Relaxed structures from a DFT study of a Si vacancy near the interface of pseudomorphic Si0.75Ge0.25 on Si(001)

They can include metastable forms and reference structures, such as a clean host or a free molecule. Learned potentials proposed many of the starting structures, and made any amorphous part.

A periodic cell (Ge30Si209, charge -3, net moment 1 μB), relaxed in HSE06:
239
Lattice="12.174 0 0 0 12.174 0 0 0 32.9198" pbc="T T T"
Si 7.911 0.598 0.687
Si 11.559 1.854 0.695
Si 3.033 3.03 0.713
Si 6.675 4.288 0.689
Ge 10.339 5.473 0.719
Si 1.825 6.682 0.712
Si 5.465 7.927 0.708
Ge 9.116 9.135 0.716
Ge 0.626 10.305 0.693
Si 4.265 11.565 0.718
Ge 12.172 0.021 2.098
Si 3.645 1.211 2.089
Ge 7.296 2.439 2.089
Si 10.954 3.625 2.116
Si 2.39 4.843 2.068
Si 6.094 6.106 2.058
Si 9.738 7.306 2.131
Si 1.217 8.471 2.119
Si 4.841 9.735 2.096
Si 8.456 10.976 2.096
Ge 4.233 5.492 3.448
Si 7.895 6.705 3.448
Si 1.849 0.606 3.483
Si 5.452 1.791 3.474
Si 9.147 3.02 3.494
Si 0.585 4.269 3.474
Si 11.565 7.886 3.493
Si 3.022 9.133 3.481
Si 6.653 10.348 3.474
Ge 10.287 11.562 3.517
Si 7.271 8.507 4.805
Si 2.442 10.968 4.846
Si 9.69 1.232 4.922
Ge 1.179 2.425 4.894
Ge 4.843 3.617 4.896
Ge 8.507 4.869 4.872
Si 12.151 6.065 4.878
Si 3.586 7.311 4.857
Si 10.95 9.696 4.852
Si 6.063 12.169 4.858
Si 1.796 6.67 6.245
Ge 5.454 7.873 6.228
Ge 9.107 9.063 6.23
Si 4.235 11.611 6.226
Si 7.855 0.624 6.257
Si 11.498 1.817 6.306
Si 3.001 3.04 6.312
Si 6.68 4.241 6.289
Si 10.353 5.451 6.282
Ge 0.592 10.363 6.254
Si 1.177 8.481 7.607
Ge 4.851 9.775 7.628
Si 12.129 0.019 7.686
Si 3.62 1.215 7.651
Si 7.266 2.427 7.651
Si 10.915 3.639 7.681
Si 2.393 4.866 7.653
Si 6.042 6.036 7.654
Si 9.678 7.226 7.655
Ge 8.499 10.949 7.657
Si 1.794 0.624 9.026
Si 5.44 1.844 9.015
Si 9.075 3.019 9.045
Si 0.577 4.253 9.036
Si 4.226 5.424 9.023
Si 7.857 6.622 9.02
Ge 11.518 7.899 9.029
Ge 2.974 9.127 9.03
Si 6.672 10.317 9.056
Si 10.325 11.569 9.076
Ge 6.085 0.01 10.407
Si 9.663 1.204 10.431
Si 1.215 2.446 10.405
Si 4.819 3.627 10.43
Si 8.413 4.82 10.418
Si 12.157 6.062 10.42
Ge 3.621 7.249 10.445
Si 10.909 9.739 10.445
Si 2.341 10.972 10.4
Ge 7.247 8.448 10.455
Ge 11.537 1.792 11.786
Si 3.004 3.038 11.817
Si 6.615 4.224 11.844
Ge 10.268 5.493 11.767
Si 1.771 6.656 11.823
Si 9.094 9.132 11.819
Si 0.568 10.329 11.793
Ge 4.189 11.566 11.785
Si 7.871 0.64 11.87
Si 5.433 7.781 11.904
Si 1.203 8.514 13.149
Si 3.613 1.218 13.191
Ge 10.878 3.649 13.226
Si 2.401 4.864 13.197
Si 9.629 7.303 13.19
Ge 4.851 9.695 13.204
Si 8.499 10.957 13.176
Si 12.161 12.125 13.188
Si 7.159 2.425 13.265
Si 5.94 5.94 13.331
Si 1.802 0.6 14.525
Si 0.602 4.217 14.537
Ge 11.513 7.923 14.535
Si 10.33 11.555 14.531
Si 8.999 3.059 14.578
Si 7.823 6.641 14.577
Si 2.99 9.112 14.571
Si 6.715 10.337 14.569
Ge 5.271 1.956 14.779
Si 4.105 5.261 14.794
Ge 9.781 1.248 15.928
Ge 1.54 2.527 15.943
Ge 12.144 6.039 15.947
Si 3.61 7.285 15.902
Si 7.286 8.501 15.92
Si 10.941 9.775 15.932
Si 2.449 10.974 15.9
Si 6.098 12.16 15.898
Si 8.31 4.811 15.983
Si 3.981 3.425 16.698
Si 11.719 1.893 17.242
Si 7.904 0.615 17.295
Si 6.386 4.17 17.328
Si 10.232 5.43 17.288
Si 1.84 6.711 17.325
Si 5.452 7.897 17.273
Si 9.121 9.128 17.277
Si 0.623 10.382 17.265
Si 4.291 11.58 17.273
Si 3.813 1.432 18.401
Si 2.665 4.814 18.439
Si 0.066 0.057 18.613
Si 11.02 3.66 18.625
Si 9.751 7.304 18.634
Si 1.231 8.558 18.633
Si 4.883 9.744 18.624
Si 8.543 10.968 18.638
Si 7.333 2.46 18.653
Si 6.107 6.092 18.658
Si 1.972 0.725 19.844
Si 0.771 4.274 19.855
Si 5.517 1.818 19.987
Si 9.19 3.048 19.98
Si 4.277 5.522 20
Si 7.936 6.714 19.998
Si 11.592 7.923 19.981
Si 3.066 9.157 19.993
Si 6.715 10.353 19.993
Si 10.4 11.59 19.968
Si 9.777 1.224 21.346
Si 1.281 2.464 21.282
Si 4.907 3.669 21.328
Si 8.566 4.875 21.337
Si 0.088 6.072 21.277
Si 10.991 9.76 21.335
Si 2.491 11.046 21.274
Si 6.118 0.007 21.357
Si 3.674 7.334 21.363
Si 7.332 8.537 21.359
Si 7.95 0.614 22.708
Si 11.627 1.846 22.667
Si 3.08 3.064 22.687
Si 6.731 4.269 22.697
Si 10.418 5.482 22.662
Si 1.851 6.716 22.704
Si 5.505 7.931 22.717
Si 9.167 9.152 22.706
Si 0.664 10.397 22.658
Si 4.288 11.582 22.704
Si 0.037 0.022 24.047
Si 11 3.661 24.044
Si 9.788 7.306 24.04
Si 1.246 8.559 24.041
Si 3.678 1.238 24.059
Si 7.335 2.443 24.063
Si 2.463 4.882 24.059
Si 6.119 6.094 24.063
Si 4.892 9.756 24.071
Si 8.554 10.969 24.076
Si 1.854 0.624 25.424
Si 5.505 1.836 25.424
Si 9.168 3.053 25.414
Si 0.638 4.274 25.423
Si 4.289 5.487 25.424
Si 7.955 6.702 25.412
Si 11.597 7.938 25.413
Si 3.065 9.143 25.426
Si 6.721 10.361 25.431
Si 10.385 11.584 25.423
Si 6.104 0.01 26.793
Si 9.764 1.23 26.789
Si 1.238 2.447 26.791
Si 4.89 3.659 26.788
Si 8.546 4.873 26.782
Si 0.023 6.103 26.78
Si 3.67 7.312 26.784
Si 7.331 8.524 26.781
Si 10.979 9.753 26.787
Si 2.453 10.969 26.789
Si 6.715 4.265 28.149
Si 10.367 5.486 28.146
Si 5.499 7.915 28.143
Si 7.931 0.619 28.151
Si 11.586 1.839 28.157
Si 3.064 3.052 28.154
Si 1.845 6.705 28.151
Si 9.149 9.142 28.151
Si 0.628 10.357 28.153
Si 4.276 11.574 28.157
Si 0.014 0.007 29.517
Si 3.662 1.224 29.523
Si 7.31 2.437 29.52
Si 10.967 3.662 29.524
Si 2.446 4.877 29.516
Si 6.09 6.086 29.513
Si 9.744 7.306 29.51
Si 1.231 8.528 29.517
Si 4.883 9.737 29.508
Si 8.531 10.965 29.518
Si 1.835 0.612 30.888
Si 5.483 1.831 30.893
Si 9.133 3.045 30.883
Si 0.623 4.268 30.885
Si 4.264 5.483 30.89
Si 7.91 6.701 30.873
Si 11.571 7.91 30.869
Si 3.062 9.127 30.881
Si 6.698 10.354 30.878
Si 10.358 11.578 30.878
Si 8.492 4.868 32.232
Si 0.018 6.097 32.243
Si 7.272 8.515 32.236
Si 10.952 9.735 32.214
Si 2.474 10.959 32.236
Si 9.741 1.22 32.254
Si 1.218 2.437 32.252
Si 4.854 3.653 32.26
Si 3.648 7.303 32.264
Si 6.085 12.171 32.255

A periodic cell (Ge60Si419, charge +2), relaxed in HSE06:
479
Lattice="12.174 12.174 0 -12.174 12.174 0 0 0 32.9198" pbc="T T T"
Si -0.611 1.855 0.69
Ge -1.832 5.475 0.713
Si 1.829 6.684 0.706
Si -6.706 7.927 0.704
Si 5.468 7.928 0.704
Ge -3.054 9.135 0.712
Ge 9.12 9.136 0.712
Ge 0.63 10.308 0.688
Si -7.904 11.565 0.713
Si 4.27 11.566 0.714
Si -4.259 12.773 0.684
Si 7.914 12.774 0.684
Si -0.609 14.03 0.691
Si -9.137 15.205 0.708
Si 3.038 15.206 0.71
Si -5.495 16.463 0.686
Si 6.679 16.463 0.688
Ge -1.83 17.649 0.713
Si 1.83 18.857 0.707
Ge 0.63 22.481 0.688
Ge 0.013 0.026 2.085
Si -1.206 3.632 2.105
Si 2.404 4.85 2.057
Si -6.068 6.111 2.053
Si 6.107 6.111 2.051
Si -2.423 7.311 2.119
Si 1.23 8.479 2.107
Si -7.317 9.739 2.086
Si 4.855 9.74 2.086
Si -3.704 10.98 2.086
Si 8.47 10.981 2.086
Ge 0.014 12.2 2.086
Si -8.515 13.389 2.077
Si 3.66 13.389 2.08
Ge -4.863 14.619 2.08
Ge 7.31 14.618 2.082
Si -1.203 15.808 2.106
Si 2.406 17.024 2.059
Si -2.421 19.485 2.119
Si 1.231 20.652 2.107
Ge 4.248 5.498 3.434
Si -4.264 6.712 3.437
Ge 4.248 17.672 3.438
Si -4.262 18.886 3.434
Si -3.011 3.029 3.479
Si 0.601 4.277 3.458
Si -0.593 7.895 3.476
Si -9.134 9.137 3.465
Si 3.038 9.138 3.466
Si -5.504 10.354 3.46
Si 6.668 10.355 3.46
Ge -1.869 11.57 3.496
Ge 10.305 11.57 3.497
Si -10.309 12.785 3.465
Si 1.865 12.786 3.468
Si -6.705 13.97 3.458
Si 5.469 13.971 3.462
Si -3.009 15.204 3.476
Si 0.604 16.453 3.463
Si -0.591 20.068 3.477
Si 3.609 7.321 4.838
Si -4.879 8.518 4.791
Si 7.296 8.518 4.785
Si -1.2 9.71 4.829
Si -9.707 10.976 4.821
Si 2.466 10.976 4.827
Si -6.086 12.178 4.837
Si 6.088 12.177 4.84
Si 3.609 19.496 4.842
Si -1.199 21.884 4.827
Ge 1.207 2.435 4.868
Ge -3.643 4.88 4.854
Si 0.003 6.078 4.855
Si -2.453 13.42 4.895
Si 9.718 13.418 4.899
Ge 1.21 14.61 4.871
Ge -7.305 15.801 4.874
Ge 4.868 15.801 4.878
Ge -3.639 17.055 4.851
Si 0.007 18.255 4.861
Si 1.821 6.684 6.222
Ge -6.695 7.885 6.207
Ge 5.48 7.884 6.2
Ge -3.037 9.079 6.206
Ge 0.616 10.372 6.228
Si -7.913 11.619 6.198
Si 4.261 11.619 6.202
Si -4.288 12.816 6.221
Si 7.883 12.815 6.228
Si 1.825 18.862 6.233
Ge -3.039 21.253 6.201
Ge 0.621 22.545 6.223
Si -0.641 1.828 6.274
Si 3.028 3.051 6.283
Si -1.791 5.466 6.253
Si -0.64 14 6.274
Si 3.03 15.225 6.289
Si -5.465 16.427 6.26
Si 6.707 16.428 6.267
Si -1.789 17.639 6.254
Si -0.003 0.029 7.645
Si -1.22 3.653 7.64
Si 2.425 4.879 7.62
Si -2.451 7.245 7.625
Si 1.206 8.497 7.583
Ge -7.294 9.792 7.6
Ge 4.884 9.786 7.598
Ge -3.633 10.98 7.615
Ge 8.539 10.972 7.617
Si -8.521 13.401 7.616
Si 3.656 13.399 7.624
Si -4.868 14.616 7.617
Si 7.301 14.615 7.624
Si -1.213 15.825 7.641
Si 2.43 17.054 7.628
Si -6.092 18.227 7.62
Si 6.079 18.227 7.629
Si -2.449 19.423 7.618
Si 1.212 20.682 7.591
Si -0.005 12.207 7.653
Si 0.611 4.271 8.998
Si 4.261 5.445 8.979
Si -4.271 6.649 8.978
Ge -0.616 7.918 9.011
Ge 3.004 9.149 8.997
Si -5.462 10.355 9.002
Si 6.707 10.352 9.009
Si -1.806 11.579 9.037
Si 10.375 11.576 9.028
Si -10.341 12.808 8.989
Si 1.833 12.805 8.994
Si -6.698 14.032 8.972
Si 5.475 14.031 8.984
Si -3.048 15.203 8.995
Si 9.123 15.207 8.999
Si 0.615 16.44 9.004
Si 4.262 17.619 8.994
Si -4.27 18.822 8.972
Ge -0.618 20.091 9.006
Ge 3.013 21.33 9.016
Si 1.241 2.455 10.35
Si -3.679 17.019 10.345
Si -3.693 4.844 10.357
Si 0.027 6.07 10.394
Ge 3.661 7.264 10.404
Ge -4.861 8.506 10.381
Ge 7.319 8.493 10.386
Si -1.223 9.764 10.419
Si -9.802 11.007 10.392
Si 2.375 10.985 10.378
Ge -6.056 12.212 10.376
Ge 6.119 12.202 10.381
Si -2.45 13.397 10.383
Si 9.727 13.388 10.367
Si 1.256 14.627 10.362
Si -7.309 15.821 10.371
Si 4.865 15.82 10.388
Si 0.03 18.25 10.385
Ge 3.657 19.445 10.414
Si -1.221 21.938 10.413
Ge -0.588 1.799 11.745
Si 3.039 3.058 11.738
Ge -1.86 5.516 11.738
Ge -0.58 13.966 11.749
Si -5.485 16.433 11.732
Ge -1.852 17.683 11.735
Si 1.82 6.683 11.797
Si -6.675 7.874 11.8
Si 5.482 7.874 11.804
Si -3.041 9.166 11.784
Si 9.138 9.164 11.786
Si 0.608 10.341 11.773
Ge -7.931 11.587 11.781
Ge 4.22 11.581 11.763
Si -4.24 12.802 11.804
Si 7.952 12.807 11.792
Si 3.044 15.227 11.765
Si 6.685 16.435 11.759
Si 1.808 18.844 11.798
Si 0.605 22.516 11.777
Si -2.484 7.345 13.146
Si 1.238 8.52 13.133
Si 7.321 14.633 13.13
Si -4.855 14.669 13.144
Si -2.472 19.513 13.139
Si 1.237 20.695 13.127
Ge -1.227 3.661 13.174
Si 2.442 4.835 13.156
Ge -7.301 9.713 13.197
Ge 4.887 9.714 13.191
Si -3.646 10.979 13.164
Si 8.531 10.977 13.156
Si 0.014 12.129 13.169
Si 3.612 13.413 13.155
Si -8.593 13.453 13.168
Ge -1.21 15.834 13.173
Si 2.447 17.036 13.154
Si -6.053 18.213 13.166
Si 6.091 18.24 13.166
Si 0 24.308 13.161
Si -3.086 3.086 14.543
Si 0.635 4.266 14.526
Si 4.253 5.518 14.48
Si -4.278 6.721 14.532
Ge -0.626 7.95 14.514
Si 3.029 9.085 14.544
Si -5.453 10.384 14.547
Si -1.818 11.554 14.523
Si 10.352 11.559 14.523
Si -10.357 12.733 14.523
Si 1.835 12.729 14.521
Ge -6.706 14.013 14.531
Ge 5.478 14.007 14.531
Si -3.07 15.243 14.542
Si 0.651 16.421 14.528
Si 4.26 17.65 14.532
Si -4.263 18.888 14.531
Ge -0.621 20.117 14.516
Si 6.738 10.366 14.556
Si 3.012 21.271 14.559
Ge 1.277 2.432 15.897
Si -3.669 4.903 15.912
Ge 0.012 6.078 15.933
Si 3.671 7.266 15.94
Si -4.874 8.543 15.916
Si 7.316 8.53 15.906
Si -1.23 9.773 15.932
Si -9.747 10.933 15.906
Si 2.443 10.923 15.913
Si 6.097 12.159 15.927
Ge -2.453 13.391 15.915
Ge 9.739 13.41 15.908
Ge 1.236 14.577 15.924
Si 4.872 15.856 15.926
Si -3.715 17.045 15.886
Ge -0.006 18.231 15.928
Si 3.644 19.46 15.912
Si -1.23 21.946 15.926
Si -6.103 12.179 15.966
Si -0.59 1.839 17.328
Si -1.855 5.471 17.297
Si 1.853 6.706 17.313
Si -6.702 7.914 17.269
Si 5.492 7.929 17.27
Si -3.047 9.13 17.283
Si 9.13 9.133 17.281
Si 0.609 10.356 17.28
Si -7.933 11.538 17.282
Si 4.262 11.556 17.274
Si -4.282 12.759 17.315
Si 7.896 12.777 17.31
Si -0.614 13.996 17.319
Si -9.053 15.228 17.302
Si 3.079 15.224 17.304
Si -5.514 16.424 17.285
Si 6.695 16.452 17.282
Si -1.886 17.625 17.305
Si 1.845 18.865 17.313
Si 0.604 22.527 17.279
Si 2.485 4.883 18.644
Si -6.089 6.096 18.645
Si 6.049 6.086 18.625
Si -2.438 7.307 18.648
Si -7.308 9.724 18.649
Si 4.868 9.742 18.646
Si -8.477 13.384 18.637
Si 3.665 13.385 18.646
Si -4.909 14.592 18.638
Si 7.302 14.62 18.645
Si -2.445 19.477 18.639
Si 1.216 20.699 18.644
Si -1.218 3.661 18.659
Si 1.223 8.538 18.652
Si -3.659 10.937 18.664
Si 8.52 10.952 18.652
Si -12.165 12.172 18.651
Si 0.002 12.169 18.659
Si -1.236 15.82 18.659
Si 2.439 17.037 18.663
Si 0.623 4.252 19.997
Si 4.27 5.486 20.038
Si -4.264 6.7 20.008
Si -0.606 7.914 20.002
Si 3.047 9.138 20.013
Si -5.487 10.337 20.016
Si 6.694 10.344 20.009
Si -1.827 11.556 20.012
Si 10.348 11.563 20.009
Si -10.345 12.8 20
Si 1.833 12.786 20.007
Si -6.693 13.991 20.038
Si 5.484 13.999 20.011
Si -3.062 15.222 20.007
Si 9.127 15.214 20.014
Si 0.603 16.437 20.011
Si 4.265 17.655 20.015
Si -4.264 18.854 19.994
Si -0.611 20.081 20.001
Si 3.039 21.304 20.01
Si 1.226 2.439 21.369
Si -3.652 4.871 21.366
Si 0.017 6.091 21.358
Si 3.65 7.318 21.381
Si -4.873 8.516 21.377
Si 7.291 8.512 21.36
Si -1.217 9.734 21.372
Si -9.728 10.964 21.36
Si 2.438 10.963 21.372
Si -6.083 12.159 21.384
Si 6.091 12.173 21.37
Si -2.451 13.383 21.363
Si 9.74 13.389 21.369
Si 1.214 14.609 21.366
Si -7.303 15.825 21.384
Si 4.871 15.826 21.37
Si -3.665 17.04 21.369
Si -0.004 18.261 21.368
Si 3.65 19.479 21.372
Si -1.218 21.908 21.362
Si -0.608 1.826 22.726
Si 3.043 3.046 22.739
Si -1.818 5.473 22.717
Si 1.826 6.699 22.735
Si -6.699 7.91 22.734
Si 5.478 7.914 22.737
Si -3.043 9.126 22.732
Si 0.609 10.35 22.728
Si -7.915 11.565 22.737
Si 4.264 11.569 22.731
Si -4.26 12.775 22.739
Si 7.915 12.778 22.73
Si -0.617 14.003 22.72
Si 3.041 15.221 22.726
Si -5.479 16.432 22.742
Si 6.698 16.432 22.73
Si -1.829 17.651 22.726
Si 1.823 18.871 22.729
Si -3.046 21.295 22.719
Si 0.609 22.528 22.718
Si 0.001 0 24.085
Si -1.215 3.653 24.086
Si 2.433 4.873 24.094
Si 6.085 6.087 24.096
Si -2.428 7.298 24.084
Si 1.215 8.526 24.092
Si -7.305 9.736 24.093
Si 4.87 9.744 24.091
Si 8.52 10.949 24.085
Si -3.649 10.95 24.097
Si -0.007 12.176 24.085
Si -8.523 13.391 24.094
Si 3.65 13.395 24.087
Si -4.869 14.603 24.095
Si 7.306 14.606 24.088
Si -1.222 15.825 24.086
Si 2.432 17.045 24.087
Si 6.087 18.257 24.09
Si -2.438 19.476 24.086
Si 1.218 20.701 24.083
Si -3.042 3.04 25.447
Si -4.256 6.689 25.445
Si -9.133 9.132 25.448
Si 3.044 9.134 25.448
Si 10.348 11.562 25.445
Si 1.822 12.788 25.444
Si 5.478 14 25.446
Si 0.606 16.437 25.446
Si 4.259 17.65 25.447
Si -0.61 20.09 25.444
Si 0.607 4.262 25.452
Si 4.26 5.479 25.453
Si -0.61 7.913 25.451
Si -5.479 10.345 25.452
Si 6.696 10.347 25.45
Si -1.825 11.566 25.454
Si -10.351 12.784 25.45
Si -6.697 13.998 25.453
Si -3.043 15.215 25.452
Si -4.26 18.868 25.452
Si 1.216 2.437 26.811
Si -3.654 4.864 26.808
Si -0.002 6.088 26.812
Si 3.651 7.307 26.807
Si -4.865 8.516 26.806
Si 7.306 8.521 26.809
Si -1.217 9.739 26.812
Si -9.74 10.958 26.808
Si 2.433 10.962 26.805
Si -6.089 12.171 26.811
Si 6.085 12.174 26.807
Si -2.434 13.391 26.815
Si 9.739 13.39 26.808
Si 1.216 14.612 26.808
Si -7.305 15.825 26.81
Si 4.869 15.824 26.806
Si -3.654 17.04 26.811
Si -0.002 18.263 26.806
Si 3.651 19.478 26.804
Si -1.217 21.913 26.808
Si -0.609 1.828 28.171
Si 3.044 3.045 28.17
Si -1.83 5.473 28.169
Si 1.827 6.699 28.169
Si -6.695 7.908 28.161
Si 5.479 7.911 28.164
Si -3.044 9.131 28.17
Si 9.13 9.133 28.17
Si 0.611 10.349 28.167
Si -7.916 11.565 28.171
Si 4.258 11.568 28.168
Si -4.265 12.782 28.171
Si 7.909 12.783 28.167
Si -0.607 14.004 28.173
Si 3.044 15.219 28.167
Si -5.482 16.431 28.172
Si 6.692 16.43 28.168
Si -1.828 17.649 28.168
Si 1.826 18.872 28.165
Si 0.61 22.522 28.167
Si -1.219 3.652 29.536
Si 2.436 4.873 29.527
Si 6.078 6.084 29.527
Si -2.441 7.3 29.524
Si 1.221 8.525 29.528
Si -7.301 9.733 29.52
Si 4.871 9.736 29.52
Si -3.653 10.959 29.531
Si 8.52 10.96 29.53
Si -12.169 12.175 29.526
Si 0.006 12.176 29.527
Si -8.522 13.394 29.533
Si 3.652 13.396 29.531
Si -4.876 14.605 29.533
Si 7.298 14.605 29.531
Si -1.217 15.828 29.537
Si 2.436 17.047 29.525
Si 6.078 18.256 29.525
Si -2.44 19.475 29.524
Si 1.221 20.698 29.526
Si 0.615 4.264 30.889
Si 4.255 5.48 30.897
Si -4.273 6.696 30.881
Si -0.611 7.908 30.875
Si -9.12 9.124 30.886
Si 3.054 9.126 30.887
Si -5.484 10.349 30.886
Si 6.69 10.351 30.885
Si -1.822 11.574 30.884
Si 10.351 11.574 30.883
Si -10.346 12.783 30.892
Si 1.829 12.784 30.892
Si -6.7 14.001 30.901
Si 5.473 14.002 30.9
Si -3.049 15.214 30.891
Si 9.123 15.213 30.891
Si 0.617 16.439 30.89
Si 4.255 17.653 30.896
Si -4.272 18.871 30.881
Si -0.61 20.082 30.875
Si -3.681 4.866 32.235
Si 0.019 6.097 32.243
Si -4.901 8.515 32.239
Si 7.273 8.516 32.239
Si -1.221 9.735 32.217
Si -9.698 10.959 32.237
Si 2.475 10.961 32.237
Si -3.68 17.041 32.235
Si 0.02 18.272 32.243
Si -1.221 21.909 32.216
Si 1.219 2.437 32.252
Si 3.649 7.305 32.265
Si -6.088 12.17 32.256
Si 6.086 12.172 32.256
Si -2.43 13.393 32.257
Si 9.742 13.393 32.257
Si 1.221 14.612 32.252
Si -7.318 15.828 32.262
Si 4.856 15.828 32.262
Si 3.649 19.477 32.264
